Relaxed surfaces of PtAs2O6 (P-31m)

Miller indices refer to the conventional cell with roughly a = 4.8 Å, c = 4.8 Å. A slab's termination, or an adsorbate's site, needn't be the most stable one. Unless it was free, the lattice is the bulk crystal's, which may come from another functional.

A (0001) slab (8 As, 24 O and 4 Pt atoms), relaxed in r2SCAN:
36
Lattice="4.8622 0 0 -2.4311 4.2108 0 0 0 33.1258" pbc="T T F"
As 0 2.807 7.685
O -0.757 1.382 8.455
O 1.613 2.864 8.455
O -0.856 4.175 8.455
Pt 0 0 9.576
O 3.091 0.005 10.843
O 0.89 1.531 10.843
O 3.312 2.674 10.843
As 2.431 1.404 11.836
As 0 2.807 11.842
O -0.913 1.583 12.854
O 1.517 2.629 12.854
O -0.604 4.21 12.854
Pt 0 0 14.191
O 3.052 0 15.545
O 0.905 1.568 15.545
O -1.526 2.643 15.545
As 2.431 1.404 16.559
As 0 2.807 16.559
O 1.81 0 17.573
O -0.905 1.568 17.573
O 1.526 2.643 17.573
Pt 0 0 18.927
O 3.035 0 20.265
O 0.914 1.582 20.265
O 3.344 2.628 20.265
As 2.431 1.404 21.277
As 0 2.807 21.283
O -0.881 1.537 22.276
O 1.541 2.68 22.276
O -0.66 4.205 22.276
Pt 0 0 23.543
O 3.287 0.035 24.664
O 0.818 1.346 24.664
O 3.188 2.829 24.664
As 2.431 1.404 25.434

A (0001) slab (8 As, 24 O and 4 Pt atoms, net moment 0.3 μB), relaxed in r2SCAN with the first 18 atoms held:
36
Lattice="4.8622 0 0 -2.4311 4.2108 0 0 0 31.7768" pbc="T T F"
Pt 0 0 11.836
O 3.051 0 13.185
O 0.906 1.569 13.185
O -1.525 2.642 13.185
As 2.431 1.404 14.2
As 0 2.807 14.2
O 1.811 0 15.214
O -0.906 1.569 15.214
O 1.525 2.642 15.214
Pt 0 0 16.563
O 3.051 0 17.912
O 0.906 1.569 17.912
O -1.525 2.642 17.912
As 2.431 1.404 18.926
As 0 2.807 18.926
O 1.811 0 19.94
O -0.906 1.569 19.94
O 1.525 2.642 19.94
Pt 0 0 7.337
O 2.968 0 8.378
O 0.947 1.64 8.378
O -1.484 2.571 8.378
As 2.431 1.404 9.44
As 0 2.807 9.44
O 1.776 0 10.438
O -0.888 1.538 10.438
O 1.543 2.673 10.438
Pt 0 0 21.245
O 3.111 0 22.352
O 0.875 1.516 22.352
O -1.556 2.695 22.352
As 2.431 1.404 23.497
As 0 2.807 23.497
O 1.833 0 24.38
O -0.917 1.587 24.38
O 1.515 2.623 24.38

A (2-1-11) slab (20 As, 60 O and 10 Pt atoms), relaxed in r2SCAN:
90
Lattice="8.4215 0 0 0 10.6301 0 0 0 25.0294" pbc="T T F"
As 1.235 3.159 7.464
As 2.977 8.474 7.464
O 7.036 5.034 7.918
O 5.597 10.349 7.918
O 1.589 4.82 8.194
O 2.623 10.136 8.193
Pt 4.302 1.258 8.284
O 5.77 2.644 8.298
O 4.301 4.887 8.347
Pt 8.331 6.573 8.282
O 6.862 7.96 8.298
O 8.333 10.203 8.347
O 0.084 2.427 8.48
O 2.795 2.709 8.459
O 4.128 7.742 8.481
O 1.417 8.025 8.458
As 5.879 4.281 8.962
As 6.754 9.596 8.962
As 3.004 4.31 9.398
As 1.207 9.625 9.397
O 6.776 0.478 10.176
O 5.857 5.793 10.176
O 1.467 0.652 10.258
O 2.745 5.967 10.259
Pt 0.029 2.193 10.432
Pt 4.183 7.508 10.433
O 4.181 0.682 10.518
O 4.249 3.637 10.499
O 7.022 3.718 10.498
O 0.03 5.996 10.52
O 5.611 9.034 10.498
O 8.384 8.952 10.498
O 1.646 3.846 10.622
O 2.566 9.161 10.622
As 5.623 0.03 11.435
As 7.01 5.345 11.436
As 2.793 0.096 11.457
As 1.418 5.411 11.458
O 2.668 1.722 12.316
O 5.759 1.731 12.322
O 1.544 7.037 12.317
O 6.874 7.046 12.323
O 0.002 1.898 12.489
Pt 4.192 3.336 12.515
O 0.002 4.773 12.54
O 4.21 7.213 12.49
Pt 0.019 8.651 12.515
O 4.21 10.089 12.539
O 2.668 4.95 12.713
O 5.759 4.941 12.707
O 1.544 10.265 12.712
O 6.874 10.256 12.707
As 1.418 1.261 13.571
As 7.01 1.327 13.593
As 2.793 6.576 13.572
As 5.623 6.642 13.594
O 1.646 2.826 14.407
O 2.566 8.141 14.408
O 0.03 0.675 14.509
O 4.249 3.035 14.531
O 7.022 2.953 14.531
O 4.181 5.99 14.511
O 5.611 8.268 14.531
O 8.384 8.35 14.531
Pt 0.029 4.479 14.597
Pt 4.183 9.794 14.596
O 2.745 0.705 14.77
O 1.467 6.02 14.771
O 5.857 0.879 14.853
O 6.776 6.194 14.854
As 3.004 2.362 15.632
As 1.207 7.677 15.632
As 5.879 2.391 16.067
As 6.754 7.706 16.067
O 0.084 4.245 16.55
O 4.128 9.56 16.549
O 2.795 3.963 16.571
O 1.417 9.277 16.572
Pt 8.331 0.098 16.747
O 4.301 1.784 16.682
O 5.77 4.028 16.731
Pt 4.302 5.414 16.745
O 8.333 7.099 16.682
O 6.862 9.342 16.731
O 1.589 1.852 16.836
O 2.623 7.166 16.836
O 7.036 1.638 17.112
O 5.597 6.953 17.111
As 1.235 3.513 17.565
As 2.977 8.828 17.565

A (2-1-12) slab (28 As, 84 O and 14 Pt atoms, net moment 0.1 μB), relaxed in r2SCAN:
126
Lattice="8.4215 0 0 0 13.5617 0 0 0 26.0817" pbc="T T F"
O 5.559 13.409 7.043
O 6.049 6.958 7.292
Pt 4.273 7.583 7.455
As 2.718 11.838 7.474
As 2.817 4.721 7.593
O 2.496 6.647 7.55
O 2.309 0.002 7.715
O 0.049 6.958 7.78
O 8.147 0.099 7.873
As 6.58 12.932 8.187
O 6.822 11.258 8.381
O 6.934 4.829 8.563
O 1.275 11.605 8.632
O 4.015 11.55 8.589
O 4.132 4.732 8.664
O 1.412 4.865 8.746
As 7.008 6.547 8.707
Pt 8.376 10.072 8.767
Pt 8.313 3.442 8.927
As 1.091 0.035 9.022
O 6.824 2.074 9.014
As 1.318 6.81 8.967
O 1.559 8.686 9.129
O 6.919 8.521 9.177
O 1.384 1.908 9.254
O 4.157 2.044 9.383
O 4.253 8.802 9.352
O 5.697 13.451 9.936
O 5.707 6.661 10.143
O 0 6.567 10.177
O 2.639 6.859 10.228
O 2.549 0.06 10.307
As 5.692 1.769 10.273
O 8.367 13.328 10.32
As 2.829 1.819 10.536
As 5.705 8.49 10.484
As 2.849 8.673 10.504
Pt 4.141 12.062 10.47
Pt 4.202 5.183 10.601
O 2.719 10.522 10.836
O 5.793 3.535 10.943
O 2.709 3.708 10.893
O 5.842 10.25 10.893
O 8.414 10.595 11.142
O 8.42 3.847 11.189
O 4.247 1.545 11.738
O 4.261 8.326 11.703
O 6.974 1.636 11.835
O 1.637 8.668 11.849
O 1.615 1.873 11.928
O 6.959 8.38 11.926
Pt 0.037 0.218 12.225
As 1.422 3.649 12.242
Pt 0.085 6.961 12.207
As 7.035 10.239 12.239
As 1.392 10.443 12.192
As 7.002 3.44 12.255
O 1.563 5.511 12.463
O 6.835 12.05 12.514
O 1.497 12.318 12.468
O 4.25 12.419 12.546
O 6.88 5.267 12.637
O 4.31 5.619 12.613
O 0.003 10.094 13.44
O 0.021 3.284 13.475
O 2.657 3.668 13.53
O 2.619 10.481 13.465
O 5.754 3.359 13.599
O 5.731 10.192 13.564
As 2.85 12.256 13.747
Pt 4.225 1.948 13.793
As 2.917 5.485 13.791
Pt 4.207 8.738 13.786
As 5.635 12.069 13.822
As 5.774 5.273 14.031
O 2.785 7.301 14.026
O 2.718 0.518 14.092
O 0.094 7.413 14.146
O 5.831 0.302 14.171
O 8.393 0.595 14.318
O 5.902 7.046 14.549
O 4.255 5.094 14.924
O 4.211 11.924 14.856
O 1.658 5.457 15.086
O 1.618 12.207 15.086
O 6.909 11.979 15.2
O 6.97 5.049 15.328
As 1.351 7.246 15.382
As 1.375 0.374 15.464
Pt 0.034 3.686 15.491
Pt 0.016 10.453 15.482
As 6.937 0.26 15.62
O 1.503 9.053 15.656
O 4.156 9.257 15.69
O 1.521 2.203 15.774
O 4.208 2.315 15.845
O 6.854 2.067 15.989
As 6.795 7.105 16.125
O 6.679 8.875 16.377
O 0.043 6.937 16.587
O 0.02 0.097 16.665
O 2.715 7.176 16.682
O 2.621 0.325 16.818
O 5.688 0.208 16.902
As 3.021 8.97 16.996
As 2.889 2.149 17.059
Pt 4.188 12.374 17.243
O 2.762 4.023 17.298
Pt 4.329 5.329 17.321
As 5.633 2.216 17.386
O 0.065 4.183 17.421
O 5.862 6.579 17.424
O 0.069 10.931 17.379
O 2.817 10.903 17.402
O 5.695 3.926 17.63
O 5.691 11.191 17.733
As 5.927 9.522 17.974
O 4.357 8.78 18.165
O 4.128 1.866 18.252
O 1.764 8.957 18.281
O 1.698 2.245 18.482
As 1.37 4.156 18.498
As 1.328 10.663 18.535
Pt 8.369 1.277 18.617
O 6.553 1.742 18.809
O 6.909 9.141 19.189

A (11-20) slab (20 As, 60 O and 10 Pt atoms), relaxed in r2SCAN:
90
Lattice="8.4215 0 0 0 9.4529 0 0 0 26.3754" pbc="T T F"
As 7.508 7.181 7.404
As 1.15 2.269 7.471
O 5.878 6.544 7.837
O 0.025 5.883 8.014
O 2.561 6.427 7.971
O 5.733 1.346 8.093
O 8.383 1.228 8.176
O 2.607 1.466 8.177
O 7.061 3.704 8.646
Pt 3.287 4.762 8.622
O 1.437 3.678 8.653
O 1.328 8.498 8.695
O 7.083 8.296 8.86
O 4.169 8.259 8.978
O 4.251 3.12 9.149
As 6.036 2.459 9.224
As 2.581 7.508 9.277
As 5.52 7.19 9.436
Pt 8.409 4.799 9.637
Pt 0.014 0.058 9.742
As 3.086 1.943 9.775
O 4.386 5.889 9.932
O 6.959 6.033 10.437
O 1.435 6.073 10.416
O 4.257 0.97 10.472
O 7.008 1.299 10.484
O 1.487 1.213 10.55
O 5.855 3.286 10.995
O 2.626 8.031 11.037
O 2.684 3.178 11.06
O 5.716 7.987 11.078
O 0.035 3.41 11.323
O 8.41 8.147 11.385
Pt 4.303 4.698 11.881
As 1.426 7.039 11.946
As 7 7.055 11.948
As 1.386 2.36 12.013
As 6.999 2.361 11.98
Pt 4.18 9.32 12.105
O 0 6.074 12.605
O 8.413 1.415 12.677
O 2.593 1.288 12.933
O 5.817 1.325 12.913
O 2.673 6.087 12.869
O 5.79 6.067 12.897
O 1.643 3.43 13.437
O 6.84 3.415 13.468
O 1.541 8.095 13.504
O 6.845 8.119 13.483
O 4.237 3.315 13.699
O 4.212 8.11 13.772
Pt 0.039 4.862 14.272
As 2.844 2.364 14.36
As 5.652 2.376 14.397
As 2.785 7.141 14.426
As 5.634 7.132 14.432
Pt 8.34 0.031 14.495
O 4.224 6.036 14.991
O 4.193 1.32 15.053
O 1.541 1.546 15.311
O 1.582 6.147 15.332
O 6.912 6.202 15.305
O 6.792 1.448 15.384
O 2.737 3.512 15.822
O 5.637 3.435 15.895
O 8.389 3.758 15.904
O 5.673 8.156 15.941
O 2.776 8.105 15.959
O 8.25 8.293 16.446
As 1.14 2.783 16.596
Pt 4.203 4.672 16.633
Pt 4.226 9.385 16.738
As 7.114 6.994 16.943
As 1.631 6.674 17.096
O 8.394 1.609 17.225
As 6.608 2.269 17.153
O 0.041 5.923 17.397
O 5.551 5.889 17.519
O 5.577 1.026 17.728
O 2.779 1.054 17.721
O 2.884 5.682 17.675
Pt 0.93 9.419 17.755
O 1.613 3.265 18.196
O 4.258 3.502 18.2
O 6.909 3.378 18.288
O 1.651 7.751 18.405
O 4.185 8.302 18.362
O 6.755 7.641 18.542
As 3.068 2.463 18.904
As 5.124 7.005 18.974
